Relaxed structures from a DFT study of Sn on Ge's site at the 90° Shockley partial in Ge (Fd-3m)

They can include metastable forms and reference structures, such as a clean host or a free molecule. Learned potentials proposed many of the starting structures, and made any amorphous part.

The defect in the dipole's cell (Ge575Sn, charge -2), relaxed in r2SCAN:
576
Lattice="19.6666 -19.7399 -0.006 21.9507 19.7399 -0.0039 0 0 16.0607" pbc="T T T"
Ge 17.185 -13.559 0.038
Ge 24.106 -13.556 0.036
Ge 19.496 -12.737 0.031
Ge 26.373 -12.687 0.029
Ge 12.452 -10.283 0.029
Ge 14.791 -9.449 -0.005
Ge 7.798 -6.94 0.048
Ge 10.13 -6.036 0.045
Ge 32.074 6.046 0.038
Ge 34.406 6.952 0.041
Ge 27.41 9.471 -0.004
Ge 22.745 10.287 -0.005
Ge 29.752 10.297 0.025
Ge 15.836 12.7 0.026
Ge 22.711 12.749 0.032
Ge 18.104 13.57 0.035
Ge 25.022 13.572 0.042
Ge 21.936 -16.854 0.087
Ge 17.285 -16.021 0.074
Ge 10.12 -3.516 0.064
Ge 33.187 -3.028 0.091
Ge 5.278 -2.865 0.102
Ge 36.929 2.877 0.085
Ge 9.037 3.027 0.112
Ge 32.084 3.523 0.05
Ge 4.538 3.731 0.092
Ge 18.007 16.023 0.083
Ge 24.922 16.032 0.081
Ge 20.277 16.867 0.086
Ge 4.94 -0.404 0.244
Ge 39.633 -0.41 0.156
Ge 2.59 0.426 0.173
Ge 37.278 0.416 0.208
Ge 32.76 -0.642 0.472
Ge 9.491 0.649 0.526
Ge 30.424 -0.674 1.445
Ge 11.852 0.666 1.51
Ge 16.44 -0.413 1.78
Ge 23.369 -0.403 1.846
Ge 18.796 0.415 1.849
Ge 25.721 0.422 1.797
Ge 29.777 -10.221 1.943
Ge 32.086 -7.084 1.943
Ge 25.231 -6.985 1.949
Ge 20.66 -6.163 1.95
Ge 27.532 -6.175 1.929
Ge 20.769 -3.701 1.912
Ge 27.596 -3.734 1.892
Ge 13.726 -3.627 1.902
Ge 29.917 -3.036 1.858
Ge 16.128 -2.863 1.9
Ge 23.1 -2.859 1.905
Ge 19.097 2.867 1.9
Ge 26.078 2.872 1.913
Ge 12.305 3.047 1.869
Ge 21.43 3.71 1.914
Ge 28.48 3.669 1.911
Ge 14.618 3.754 1.885
Ge 14.678 6.194 1.926
Ge 16.978 7 1.948
Ge 10.121 7.104 1.942
Ge 12.434 10.241 1.949
Ge 20.664 -13.561 2.044
Ge 15.996 -12.744 2.04
Ge 22.956 -12.729 2.037
Ge 15.97 -10.271 2.007
Ge 22.918 -10.274 1.996
Ge 18.299 -9.454 1.996
Ge 11.288 -9.417 2.038
Ge 25.209 -9.43 1.985
Ge 18.331 -6.989 1.956
Ge 11.302 -6.908 2.041
Ge 34.361 -6.246 2.035
Ge 13.661 -6.111 1.96
Ge 28.538 6.147 1.956
Ge 21.542 6.172 1.952
Ge 7.851 6.257 2.048
Ge 30.905 6.93 2.033
Ge 23.872 7.001 1.961
Ge 17 9.444 1.985
Ge 30.919 9.437 2.033
Ge 23.907 9.466 1.998
Ge 19.292 10.287 1.997
Ge 26.236 10.288 2.011
Ge 19.252 12.742 2.037
Ge 26.211 12.76 2.045
Ge 21.545 13.574 2.045
Ge 18.479 -16.847 2.089
Ge 20.769 -16.018 2.086
Ge 13.671 -13.584 2.057
Ge 6.586 -6.14 2.061
Ge 34.309 -3.819 2.092
Ge 6.51 -3.666 2.096
Ge 36.531 -2.883 2.095
Ge 8.827 -2.764 2.109
Ge 33.381 2.775 2.09
Ge 5.685 2.898 2.11
Ge 35.697 3.68 2.081
Ge 7.908 3.826 2.107
Ge 21.442 16.029 2.086
Ge 23.733 16.86 2.096
Ge 1.48 -0.414 2.172
Ge 36.178 -0.428 2.238
Ge 40.754 0.43 2.155
Ge 6.048 0.446 2.277
Ge 33.8 0.332 2.435
Ge 8.427 -0.321 2.465
Ge 12.924 -0.307 3.59
Sn 29.311 0.309 3.654
Ge 26.772 -0.45 3.799
Ge 15.321 0.424 3.762
Ge 28.635 -7.014 3.941
Ge 30.948 -6.299 3.938
Ge 30.96 -3.893 3.91
Ge 17.279 -3.697 3.914
Ge 24.204 -3.704 3.917
Ge 19.638 -2.873 3.917
Ge 26.515 -2.888 3.897
Ge 12.557 -2.759 3.901
Ge 19.917 -0.418 3.861
Ge 22.267 0.427 3.869
Ge 15.669 2.87 3.884
Ge 22.563 2.882 3.918
Ge 29.677 2.902 3.929
Ge 17.986 3.698 3.911
Ge 24.923 3.71 3.921
Ge 11.256 3.932 3.901
Ge 11.262 6.334 3.938
Ge 13.577 7.037 3.938
Ge 19.496 -12.738 4.046
Ge 26.373 -12.685 4.044
Ge 12.46 -10.27 4.044
Ge 19.461 -10.277 4.008
Ge 26.342 -10.251 3.998
Ge 14.797 -9.441 4.011
Ge 21.77 -9.45 3.999
Ge 28.632 -9.434 3.953
Ge 14.825 -6.959 3.972
Ge 21.798 -6.992 3.962
Ge 17.178 -6.162 3.959
Ge 24.106 -6.157 3.953
Ge 18.091 6.157 3.951
Ge 25.029 6.177 3.964
Ge 20.402 6.997 3.963
Ge 27.383 6.981 3.98
Ge 13.58 9.456 3.958
Ge 20.434 9.457 4
Ge 27.412 9.463 4.014
Ge 15.871 10.267 3.998
Ge 22.745 10.287 4.01
Ge 29.753 10.295 4.042
Ge 15.836 12.7 4.046
Ge 22.711 12.749 4.047
Ge 21.936 -16.854 4.102
Ge 17.286 -16.02 4.089
Ge 17.186 -13.559 4.053
Ge 24.106 -13.555 4.051
Ge 7.798 -6.941 4.064
Ge 10.13 -6.037 4.061
Ge 10.119 -3.516 4.079
Ge 33.194 -3.008 4.113
Ge 5.278 -2.865 4.117
Ge 36.931 2.879 4.099
Ge 9.037 3.027 4.127
Ge 32.118 3.573 4.068
Ge 4.538 3.732 4.107
Ge 32.092 6.078 4.053
Ge 34.42 6.972 4.057
Ge 18.104 13.57 4.051
Ge 25.022 13.573 4.057
Ge 18.009 16.021 4.1
Ge 24.922 16.032 4.097
Ge 20.279 16.866 4.101
Ge 39.648 -0.41 4.166
Ge 2.59 0.425 4.189
Ge 37.303 0.421 4.218
Ge 4.94 -0.405 4.26
Ge 32.766 -0.627 4.526
Ge 9.489 0.648 4.542
Ge 11.852 0.665 5.525
Ge 30.464 -0.675 5.741
Ge 16.442 -0.413 5.793
Ge 25.725 0.419 5.836
Ge 27.529 -6.175 5.947
Ge 20.771 -3.7 5.929
Ge 27.595 -3.735 5.915
Ge 13.727 -3.627 5.917
Ge 29.915 -3.041 5.917
Ge 16.129 -2.863 5.915
Ge 23.102 -2.859 5.923
Ge 23.373 -0.403 5.881
Ge 18.798 0.414 5.862
Ge 19.098 2.866 5.915
Ge 26.077 2.871 5.919
Ge 12.305 3.047 5.883
Ge 21.431 3.709 5.929
Ge 28.475 3.671 5.947
Ge 14.618 3.754 5.9
Ge 14.678 6.193 5.941
Ge 15.972 -10.269 6.022
Ge 22.917 -10.275 6.011
Ge 29.776 -10.221 5.958
Ge 18.3 -9.453 6.012
Ge 25.208 -9.432 6.001
Ge 32.084 -7.08 5.958
Ge 18.333 -6.988 5.972
Ge 25.229 -6.987 5.965
Ge 20.661 -6.162 5.966
Ge 13.661 -6.111 5.976
Ge 28.539 6.147 5.996
Ge 21.543 6.172 5.966
Ge 16.979 6.999 5.964
Ge 23.873 7 5.976
Ge 10.121 7.104 5.957
Ge 17 9.444 6.001
Ge 23.907 9.465 6.013
Ge 12.433 10.244 5.962
Ge 19.292 10.287 6.012
Ge 26.236 10.287 6.026
Ge 18.478 -16.849 6.105
Ge 20.768 -16.019 6.102
Ge 13.676 -13.58 6.072
Ge 20.663 -13.562 6.06
Ge 16 -12.741 6.057
Ge 22.955 -12.73 6.053
Ge 11.289 -9.417 6.055
Ge 11.302 -6.908 6.058
Ge 34.359 -6.241 6.053
Ge 6.586 -6.141 6.077
Ge 34.306 -3.814 6.112
Ge 6.509 -3.666 6.112
Ge 36.532 -2.885 6.111
Ge 8.827 -2.765 6.125
Ge 33.394 2.783 6.106
Ge 5.685 2.898 6.126
Ge 35.705 3.687 6.098
Ge 7.908 3.826 6.122
Ge 7.85 6.257 6.063
Ge 30.906 6.928 6.054
Ge 30.92 9.436 6.051
Ge 19.252 12.742 6.053
Ge 26.211 12.759 6.06
Ge 21.546 13.574 6.061
Ge 21.443 16.029 6.103
Ge 23.733 16.86 6.111
Ge 1.478 -0.414 6.189
Ge 36.213 -0.427 6.242
Ge 40.753 0.429 6.175
Ge 6.047 0.446 6.293
Ge 33.861 0.352 6.445
Ge 8.427 -0.321 6.481
Ge 12.925 -0.308 7.605
Ge 29.251 0.31 7.709
Ge 26.859 -0.411 7.821
Ge 15.323 0.424 7.777
Ge 30.957 -3.93 7.94
Ge 17.278 -3.699 7.93
Ge 24.218 -3.687 7.934
Ge 19.636 -2.875 7.933
Ge 26.534 -2.859 7.916
Ge 12.558 -2.759 7.917
Ge 19.911 -0.419 7.879
Ge 22.256 0.427 7.889
Ge 29.635 2.768 7.936
Ge 15.669 2.869 7.899
Ge 22.563 2.882 7.933
Ge 17.987 3.697 7.926
Ge 24.927 3.707 7.934
Ge 11.256 3.932 7.915
Ge 19.463 -10.275 8.024
Ge 26.339 -10.255 8.013
Ge 14.792 -9.449 8.026
Ge 21.773 -9.446 8.014
Ge 28.628 -9.441 7.969
Ge 14.822 -6.965 7.987
Ge 21.804 -6.986 7.978
Ge 28.629 -7.023 7.957
Ge 30.947 -6.327 7.965
Ge 17.175 -6.165 7.975
Ge 24.114 -6.146 7.968
Ge 18.092 6.156 7.966
Ge 25.029 6.175 7.979
Ge 11.261 6.334 7.952
Ge 13.577 7.037 7.952
Ge 20.402 6.996 7.978
Ge 27.378 6.991 8.003
Ge 13.579 9.457 7.971
Ge 20.435 9.456 8.015
Ge 27.41 9.47 8.034
Ge 15.87 10.268 8.014
Ge 22.745 10.286 8.025
Ge 21.934 -16.855 8.118
Ge 17.286 -16.022 8.106
Ge 17.187 -13.56 8.069
Ge 24.105 -13.557 8.067
Ge 19.497 -12.737 8.062
Ge 26.372 -12.689 8.06
Ge 12.453 -10.284 8.06
Ge 7.799 -6.941 8.08
Ge 10.13 -6.037 8.077
Ge 10.12 -3.516 8.095
Ge 33.174 -3 8.121
Ge 5.277 -2.865 8.133
Ge 36.931 2.876 8.117
Ge 9.037 3.027 8.142
Ge 32.085 3.52 8.079
Ge 4.537 3.73 8.123
Ge 32.075 6.043 8.068
Ge 34.407 6.951 8.072
Ge 29.753 10.296 8.059
Ge 15.835 12.702 8.061
Ge 22.711 12.748 8.063
Ge 18.104 13.57 8.066
Ge 25.022 13.572 8.073
Ge 18.009 16.021 8.115
Ge 24.922 16.032 8.112
Ge 20.279 16.866 8.118
Ge 39.647 -0.411 8.189
Ge 2.586 0.424 8.207
Ge 37.3 0.416 8.242
Ge 4.938 -0.405 8.277
Ge 32.691 -0.611 8.454
Ge 9.489 0.648 8.557
Ge 11.852 0.665 9.539
Ge 30.365 -0.626 9.64
Ge 16.44 -0.414 9.81
Ge 25.731 0.421 9.84
Ge 20.771 -3.702 9.944
Ge 27.592 -3.741 9.928
Ge 13.727 -3.628 9.933
Ge 29.901 -3.017 9.913
Ge 16.128 -2.863 9.931
Ge 23.101 -2.858 9.938
Ge 23.376 -0.404 9.89
Ge 18.796 0.414 9.88
Ge 19.098 2.866 9.931
Ge 26.071 2.871 9.939
Ge 12.305 3.046 9.898
Ge 28.472 3.643 9.947
Ge 21.431 3.71 9.944
Ge 14.618 3.753 9.914
Ge 15.969 -10.274 10.037
Ge 22.916 -10.276 10.027
Ge 29.776 -10.224 9.973
Ge 18.298 -9.455 10.026
Ge 25.206 -9.433 10.016
Ge 32.089 -7.095 9.977
Ge 18.332 -6.99 9.987
Ge 25.227 -6.988 9.98
Ge 20.661 -6.163 9.981
Ge 27.526 -6.18 9.961
Ge 13.66 -6.113 9.991
Ge 28.541 6.128 10
Ge 14.679 6.192 9.954
Ge 21.542 6.172 9.982
Ge 16.979 6.998 9.978
Ge 23.872 6.999 9.991
Ge 10.12 7.102 9.972
Ge 17.001 9.442 10.015
Ge 23.907 9.465 10.028
Ge 12.436 10.233 9.981
Ge 19.292 10.286 10.027
Ge 26.235 10.29 10.044
Ge 18.479 -16.849 10.122
Ge 20.769 -16.019 10.118
Ge 13.67 -13.591 10.087
Ge 20.663 -13.563 10.075
Ge 15.994 -12.747 10.07
Ge 22.954 -12.731 10.068
Ge 11.287 -9.422 10.069
Ge 11.302 -6.911 10.072
Ge 34.356 -6.236 10.066
Ge 6.586 -6.14 10.092
Ge 34.298 -3.805 10.117
Ge 6.509 -3.666 10.128
Ge 36.526 -2.884 10.123
Ge 8.827 -2.765 10.14
Ge 33.379 2.764 10.116
Ge 5.685 2.898 10.141
Ge 35.693 3.674 10.111
Ge 7.908 3.824 10.138
Ge 7.85 6.256 10.078
Ge 30.904 6.919 10.066
Ge 30.919 9.43 10.066
Ge 19.253 12.742 10.068
Ge 26.21 12.761 10.077
Ge 21.546 13.573 10.076
Ge 21.442 16.029 10.118
Ge 23.732 16.861 10.127
Ge 1.477 -0.415 10.21
Ge 40.75 0.428 10.196
Ge 36.166 -0.431 10.252
Ge 6.047 0.446 10.308
Ge 33.783 0.316 10.414
Ge 8.427 -0.321 10.497
Ge 12.923 -0.308 11.621
Ge 29.228 0.319 11.664
Ge 26.846 -0.411 11.831
Ge 15.319 0.424 11.792
Ge 30.949 -3.915 11.936
Ge 17.277 -3.7 11.945
Ge 24.216 -3.688 11.949
Ge 19.636 -2.874 11.948
Ge 26.533 -2.861 11.927
Ge 12.557 -2.76 11.931
Ge 19.915 -0.419 11.895
Ge 22.263 0.427 11.902
Ge 29.629 2.768 11.948
Ge 15.668 2.87 11.914
Ge 22.561 2.882 11.95
Ge 17.986 3.697 11.941
Ge 11.256 3.931 11.931
Ge 19.461 -10.276 12.039
Ge 26.34 -10.255 12.028
Ge 14.791 -9.451 12.041
Ge 21.772 -9.447 12.029
Ge 28.629 -9.441 11.984
Ge 14.822 -6.966 12.003
Ge 21.803 -6.987 11.993
Ge 28.63 -7.023 11.97
Ge 30.945 -6.317 11.969
Ge 17.175 -6.166 11.989
Ge 24.112 -6.146 11.983
Ge 24.922 3.708 11.952
Ge 18.091 6.156 11.981
Ge 25.027 6.175 11.995
Ge 11.262 6.332 11.968
Ge 13.579 7.031 11.968
Ge 20.401 6.996 11.993
Ge 27.38 6.979 12.01
Ge 13.583 9.447 11.987
Ge 20.434 9.457 12.03
Ge 27.412 9.462 12.046
Ge 15.871 10.266 12.026
Ge 22.745 10.286 12.041
Ge 21.936 -16.855 12.133
Ge 17.282 -16.023 12.12
Ge 17.183 -13.561 12.084
Ge 24.105 -13.557 12.082
Ge 19.495 -12.738 12.077
Ge 26.372 -12.688 12.075
Ge 12.452 -10.286 12.075
Ge 7.798 -6.943 12.094
Ge 10.129 -6.038 12.091
Ge 10.12 -3.517 12.11
Ge 33.171 -3.005 12.137
Ge 5.278 -2.865 12.148
Ge 36.926 2.874 12.13
Ge 32.081 3.513 12.092
Ge 4.538 3.731 12.138
Ge 32.073 6.038 12.083
Ge 34.404 6.949 12.086
Ge 29.753 10.293 12.072
Ge 15.836 12.7 12.07
Ge 22.711 12.748 12.078
Ge 18.104 13.57 12.081
Ge 25.021 13.575 12.088
Ge 18.007 16.022 12.127
Ge 24.921 16.034 12.128
Ge 20.276 16.867 12.131
Ge 39.628 -0.411 12.203
Ge 2.59 0.425 12.222
Ge 37.27 0.412 12.25
Ge 9.036 3.026 12.158
Ge 4.94 -0.405 12.292
Ge 32.69 -0.619 12.488
Ge 9.489 0.648 12.572
Ge 30.343 -0.634 13.576
Ge 11.851 0.665 13.556
Ge 16.437 -0.414 13.823
Ge 27.592 -3.741 13.94
Ge 13.726 -3.628 13.948
Ge 29.903 -3.023 13.922
Ge 16.127 -2.863 13.945
Ge 23.378 -0.404 13.907
Ge 18.792 0.415 13.891
Ge 25.735 0.423 13.857
Ge 19.097 2.866 13.946
Ge 12.305 3.046 13.914
Ge 14.618 3.753 13.931
Ge 22.916 -10.276 14.042
Ge 29.777 -10.224 13.988
Ge 18.298 -9.456 14.041
Ge 25.207 -9.432 14.031
Ge 32.09 -7.095 13.979
Ge 18.331 -6.99 14.002
Ge 25.228 -6.988 13.994
Ge 20.66 -6.163 13.996
Ge 27.528 -6.18 13.975
Ge 13.659 -6.113 14.005
Ge 20.77 -3.701 13.96
Ge 23.1 -2.858 13.953
Ge 26.07 2.873 13.955
Ge 28.472 3.643 13.964
Ge 21.43 3.71 13.96
Ge 28.54 6.128 14.014
Ge 14.679 6.192 13.973
Ge 21.541 6.173 13.997
Ge 16.978 6.999 13.993
Ge 23.871 6.999 14.007
Ge 10.121 7.102 13.987
Ge 17 9.443 14.03
Ge 23.907 9.465 14.044
Ge 12.436 10.233 13.99
Ge 19.291 10.287 14.042
Ge 18.477 -16.849 14.135
Ge 20.768 -16.019 14.132
Ge 13.668 -13.59 14.102
Ge 20.663 -13.562 14.09
Ge 15.993 -12.747 14.086
Ge 22.955 -12.731 14.083
Ge 15.968 -10.274 14.052
Ge 11.286 -9.422 14.083
Ge 11.301 -6.911 14.087
Ge 34.361 -6.244 14.077
Ge 6.586 -6.14 14.106
Ge 34.304 -3.814 14.126
Ge 6.51 -3.666 14.142
Ge 36.527 -2.885 14.138
Ge 33.376 2.768 14.136
Ge 35.694 3.675 14.127
Ge 7.851 6.256 14.094
Ge 30.903 6.919 14.08
Ge 30.918 9.43 14.08
Ge 26.234 10.291 14.053
Ge 19.252 12.742 14.083
Ge 26.21 12.762 14.089
Ge 21.545 13.574 14.091
Ge 21.441 16.03 14.132
Ge 23.731 16.861 14.142
Ge 8.828 -2.765 14.155
Ge 1.474 -0.414 14.221
Ge 40.744 0.428 14.205
Ge 5.686 2.898 14.156
Ge 7.909 3.825 14.153
Ge 36.163 -0.431 14.279
Ge 6.049 0.446 14.323
Ge 33.779 0.32 14.44
Ge 8.428 -0.321 14.512
Ge 12.924 -0.308 15.636
Ge 29.262 0.315 15.643
Ge 26.865 -0.412 15.84
Ge 15.321 0.423 15.808
Ge 30.961 -3.931 15.94
Ge 26.534 -2.86 15.939
Ge 12.557 -2.759 15.947
Ge 19.905 -0.418 15.905
Ge 22.25 0.429 15.91
Ge 15.668 2.869 15.931
Ge 11.256 3.932 15.947
Ge 26.34 -10.254 16.043
Ge 21.773 -9.446 16.044
Ge 28.63 -9.44 15.998
Ge 14.821 -6.965 16.017
Ge 21.804 -6.986 16.008
Ge 28.632 -7.022 15.984
Ge 30.952 -6.329 15.976
Ge 17.174 -6.166 16.004
Ge 24.114 -6.146 15.998
Ge 17.276 -3.699 15.959
Ge 24.216 -3.687 15.963
Ge 19.633 -2.874 15.962
Ge 29.639 2.768 15.962
Ge 22.562 2.883 15.965
Ge 17.986 3.698 15.957
Ge 24.926 3.708 15.97
Ge 18.091 6.157 15.997
Ge 25.027 6.176 16.01
Ge 11.262 6.334 15.984
Ge 13.577 7.037 15.984
Ge 20.401 6.996 16.009
Ge 27.376 6.992 16.018
Ge 13.58 9.456 16.003
Ge 20.434 9.457 16.046
Ge 15.871 10.267 16.042
Ge 19.462 -10.275 16.054
